Relaxed structures: In(101) on Zr-ended SrZrO3(010) (orthorhombic perovskite structure)

The metal film is strained to fit the substrate, and the learned potential PET-MAD placed it. DFT then relaxed the substrate's upper half and the film's two nearest planes, with the rest of the film rigid.

The interface (56 In, 48 O, 16 Sr and 16 Zr atoms), relaxed in r2SCAN+rVV10:
136
Lattice="0 5.8243 0 -23.1043 0 0 0 0 28.1755" pbc="T T F"
O -19.805 2.742 5.5
O -14.029 2.742 5.5
O -8.253 2.742 5.5
O -2.477 2.742 5.5
O -17.739 5.655 5.5
O -11.963 5.655 5.5
O -6.187 5.655 5.5
O -0.411 5.655 5.5
Sr -20.117 0.253 5.641
Sr -14.341 0.253 5.641
Sr -8.565 0.253 5.641
Sr -2.789 0.253 5.641
Sr -17.428 3.165 5.641
Sr -11.652 3.165 5.641
Sr -5.876 3.165 5.641
Sr -0.1 3.165 5.641
O -21.909 1.72 7.201
O -16.133 1.72 7.201
O -10.357 1.72 7.201
O -4.581 1.72 7.201
O -21.411 4.632 7.201
O -15.635 4.632 7.201
O -9.859 4.632 7.201
O -4.083 4.632 7.201
Zr -23.098 0.031 7.485
Zr -17.322 0.031 7.485
Zr -11.546 0.031 7.485
Zr -5.77 0.031 7.485
Zr -20.223 2.943 7.485
Zr -14.447 2.943 7.485
Zr -8.671 2.943 7.485
Zr -2.894 2.943 7.485
O -18.983 1.245 7.846
O -13.206 1.245 7.846
O -7.43 1.245 7.846
O -1.654 1.245 7.846
O -18.562 4.157 7.846
O -12.786 4.157 7.846
O -7.01 4.157 7.846
O -1.234 4.157 7.846
O -22.643 0.094 9.597
O -16.893 0.105 9.606
O -11.15 0.133 9.586
Sr -17.395 2.74 9.648
Sr -0.07 2.745 9.634
Sr -5.818 2.782 9.637
O -9.076 2.904 9.578
O -20.653 3.017 9.606
O -14.904 3.006 9.596
O -3.292 3.046 9.588
Sr -20.151 5.653 9.649
Sr -14.372 5.657 9.632
Sr -8.623 5.695 9.636
O -5.365 5.817 9.579
Sr -11.576 2.756 9.674
Sr -2.865 5.67 9.676
O -18.922 1.346 11.25
O -13.158 1.344 11.234
O -7.333 1.355 11.218
O -1.549 1.352 11.246
O -12.892 4.262 11.242
O -7.11 4.267 11.215
O -1.288 4.259 11.235
O -18.625 4.259 11.251
Zr -5.777 0.012 11.545
Zr -14.443 2.879 11.541
Zr -8.663 2.925 11.544
Zr 0.001 5.789 11.543
Zr -20.235 2.879 11.567
Zr -2.931 2.857 11.561
Zr -17.31 5.791 11.568
Zr -11.513 5.768 11.557
O -4.509 1.634 11.659
O -9.932 4.547 11.656
O -10.353 1.684 11.887
O -21.933 1.77 11.884
O -16.174 1.772 11.909
O -4.096 4.593 11.898
O -21.375 4.681 11.908
O -15.611 4.683 11.883
In -22.84 2.44 14.02
In -14.692 5.368 14.017
In -10.658 2.049 14.13
In -16.683 2.399 14.118
In -20.853 5.309 14.123
In -3.818 4.964 14.155
In -7.684 2.357 14.666
In -6.81 5.266 14.671
In -19.738 2.379 14.84
In -13.553 2.51 14.763
In -11.162 4.976 14.845
In -17.782 5.291 14.842
In -0.885 5.388 14.767
In -3.181 2.07 14.85
In -9.474 3.891 17.144
In -8.062 0.865 17.249
In -4.838 0.962 17.154
In -21.343 1.244 17.191
In -14.67 1.196 17.237
In -6.208 3.753 17.218
In -22.721 4.131 17.22
In -16.073 4.152 17.167
In -11.318 1.276 17.273
In -1.381 1.348 17.254
In -17.853 1.431 17.264
In -12.92 4.237 17.252
In -2.965 4.199 17.275
In -19.538 4.331 17.275
In -22.834 0.436 19.832
In -19.534 0.436 19.832
In -16.233 0.436 19.832
In -12.932 0.436 19.832
In -9.632 0.436 19.832
In -6.331 0.436 19.832
In -3.03 0.436 19.832
In -21.184 3.349 19.832
In -17.883 3.349 19.832
In -14.583 3.349 19.832
In -11.282 3.349 19.832
In -7.981 3.349 19.832
In -4.681 3.349 19.832
In -1.38 3.349 19.832
In -22.834 2.189 22.531
In -19.534 2.189 22.531
In -16.233 2.189 22.531
In -12.932 2.189 22.531
In -9.632 2.189 22.531
In -6.331 2.189 22.531
In -3.03 2.189 22.531
In -21.184 5.101 22.531
In -17.883 5.101 22.531
In -14.583 5.101 22.531
In -11.282 5.101 22.531
In -7.981 5.101 22.531
In -4.681 5.101 22.531
In -1.38 5.101 22.531

The strained film alone (56 In atoms), relaxed in r2SCAN+rVV10:
56
Lattice="0 5.8243 0 -23.1043 0 0 0 0 28.1755" pbc="T T F"
In -10.39 2.143 14.523
In -7.416 2.321 14.509
In -7.041 5.231 14.511
In -22.913 2.359 14.647
In -19.696 2.441 14.601
In -13.417 2.379 14.594
In -16.516 2.457 14.632
In -4.063 5.063 14.565
In -14.559 5.287 14.626
In -1.018 5.264 14.608
In -17.784 5.362 14.604
In -3.136 2.171 14.702
In -11.245 5.073 14.71
In -20.989 5.355 14.683
In -4.818 1.07 17.149
In -9.489 3.947 17.099
In -8.077 0.943 17.205
In -6.228 3.862 17.185
In -11.378 1.21 17.305
In -1.456 1.243 17.275
In -17.965 1.345 17.275
In -14.664 1.341 17.282
In -21.265 1.373 17.262
In -12.863 4.134 17.272
In -2.926 4.143 17.302
In -22.758 4.258 17.276
In -19.449 4.26 17.27
In -16.162 4.273 17.264
In -22.834 0.436 19.832
In -19.534 0.436 19.832
In -16.233 0.436 19.832
In -12.932 0.436 19.832
In -9.632 0.436 19.832
In -6.331 0.436 19.832
In -3.03 0.436 19.832
In -21.184 3.349 19.832
In -17.883 3.349 19.832
In -14.583 3.349 19.832
In -11.282 3.349 19.832
In -7.981 3.349 19.832
In -4.681 3.349 19.832
In -1.38 3.349 19.832
In -22.834 2.189 22.531
In -19.534 2.189 22.531
In -16.233 2.189 22.531
In -12.932 2.189 22.531
In -9.632 2.189 22.531
In -6.331 2.189 22.531
In -3.03 2.189 22.531
In -21.184 5.101 22.531
In -17.883 5.101 22.531
In -14.583 5.101 22.531
In -11.282 5.101 22.531
In -7.981 5.101 22.531
In -4.681 5.101 22.531
In -1.38 5.101 22.531

The substrate's slab alone (48 O, 16 Sr and 16 Zr atoms), relaxed in r2SCAN+rVV10:
80
Lattice="0 5.8243 0 -23.1043 0 0 0 0 28.1755" pbc="T T F"
O -19.805 2.742 5.5
O -14.029 2.742 5.5
O -8.253 2.742 5.5
O -2.477 2.742 5.5
O -17.739 5.655 5.5
O -11.963 5.655 5.5
O -6.187 5.655 5.5
O -0.411 5.655 5.5
Sr -20.117 0.253 5.641
Sr -14.341 0.253 5.641
Sr -8.565 0.253 5.641
Sr -2.789 0.253 5.641
Sr -17.428 3.165 5.641
Sr -11.652 3.165 5.641
Sr -5.876 3.165 5.641
Sr -0.1 3.165 5.641
O -21.909 1.72 7.201
O -16.133 1.72 7.201
O -10.357 1.72 7.201
O -4.581 1.72 7.201
O -21.411 4.632 7.201
O -15.635 4.632 7.201
O -9.859 4.632 7.201
O -4.083 4.632 7.201
Zr -23.098 0.031 7.485
Zr -17.322 0.031 7.485
Zr -11.546 0.031 7.485
Zr -5.77 0.031 7.485
Zr -20.223 2.943 7.485
Zr -14.447 2.943 7.485
Zr -8.671 2.943 7.485
Zr -2.894 2.943 7.485
O -18.983 1.245 7.846
O -13.206 1.245 7.846
O -7.43 1.245 7.846
O -1.654 1.245 7.846
O -18.562 4.157 7.846
O -12.786 4.157 7.846
O -7.01 4.157 7.846
O -1.234 4.157 7.846
O -22.688 0.056 9.582
O -16.912 0.056 9.582
O -11.136 0.055 9.582
O -5.36 0.056 9.582
O -20.633 2.969 9.582
O -14.858 2.969 9.582
O -9.081 2.969 9.582
O -3.305 2.968 9.582
Sr -17.396 2.79 9.712
Sr -11.62 2.789 9.712
Sr -5.843 2.79 9.712
Sr -0.067 2.79 9.712
Sr -20.152 5.703 9.711
Sr -14.376 5.703 9.711
Sr -8.6 5.703 9.711
Sr -2.824 5.703 9.711
O -18.849 1.385 11.312
O -13.073 1.385 11.312
O -7.297 1.385 11.312
O -1.521 1.385 11.312
O -18.7 4.296 11.314
O -12.924 4.295 11.314
O -7.148 4.296 11.314
O -1.372 4.296 11.314
Zr -20.281 2.888 11.531
Zr -14.505 2.888 11.531
Zr -8.729 2.888 11.531
Zr -2.953 2.888 11.531
Zr -23.037 5.801 11.533
Zr -17.261 5.801 11.533
Zr -11.485 5.801 11.533
Zr -5.709 5.801 11.533
O -21.784 1.574 11.839
O -16.008 1.575 11.839
O -10.232 1.575 11.839
O -4.455 1.574 11.839
O -21.537 4.483 11.837
O -15.76 4.484 11.838
O -9.984 4.484 11.838
O -4.209 4.483 11.838

The strained film alone (56 In atoms), relaxed in r2SCAN+rVV10:
56
Lattice="0 5.8243 0 -23.1043 0 0 0 0 28.1755" pbc="T T F"
In -22.674 1.82 14.29
In -19.374 1.82 14.29
In -16.073 1.82 14.29
In -12.773 1.82 14.29
In -9.472 1.82 14.29
In -6.171 1.82 14.29
In -2.871 1.82 14.29
In -21.024 4.732 14.29
In -17.724 4.732 14.29
In -14.423 4.732 14.29
In -11.122 4.732 14.29
In -7.822 4.732 14.29
In -4.521 4.732 14.29
In -1.22 4.732 14.29
In -21.025 0.695 16.944
In -17.725 0.695 16.944
In -14.424 0.695 16.944
In -11.123 0.695 16.944
In -7.823 0.695 16.944
In -4.522 0.695 16.944
In -1.222 0.695 16.944
In -22.676 3.607 16.944
In -19.375 3.607 16.944
In -16.074 3.607 16.944
In -12.774 3.607 16.944
In -9.473 3.607 16.944
In -6.173 3.607 16.944
In -2.872 3.607 16.944
In -21.025 2.511 19.494
In -17.724 2.511 19.494
In -14.424 2.511 19.494
In -11.123 2.511 19.494
In -7.822 2.511 19.494
In -4.522 2.511 19.494
In -1.221 2.511 19.494
In -22.675 5.423 19.494
In -19.375 5.423 19.494
In -16.074 5.423 19.494
In -12.773 5.423 19.494
In -9.473 5.423 19.494
In -6.172 5.423 19.494
In -2.872 5.423 19.494
In -22.675 1.352 22.193
In -19.375 1.352 22.193
In -16.074 1.352 22.193
In -12.773 1.352 22.193
In -9.473 1.352 22.193
In -6.172 1.352 22.193
In -2.872 1.352 22.193
In -21.025 4.264 22.193
In -17.724 4.264 22.193
In -14.424 4.264 22.193
In -11.123 4.264 22.193
In -7.822 4.264 22.193
In -4.522 4.264 22.193
In -1.221 4.264 22.193
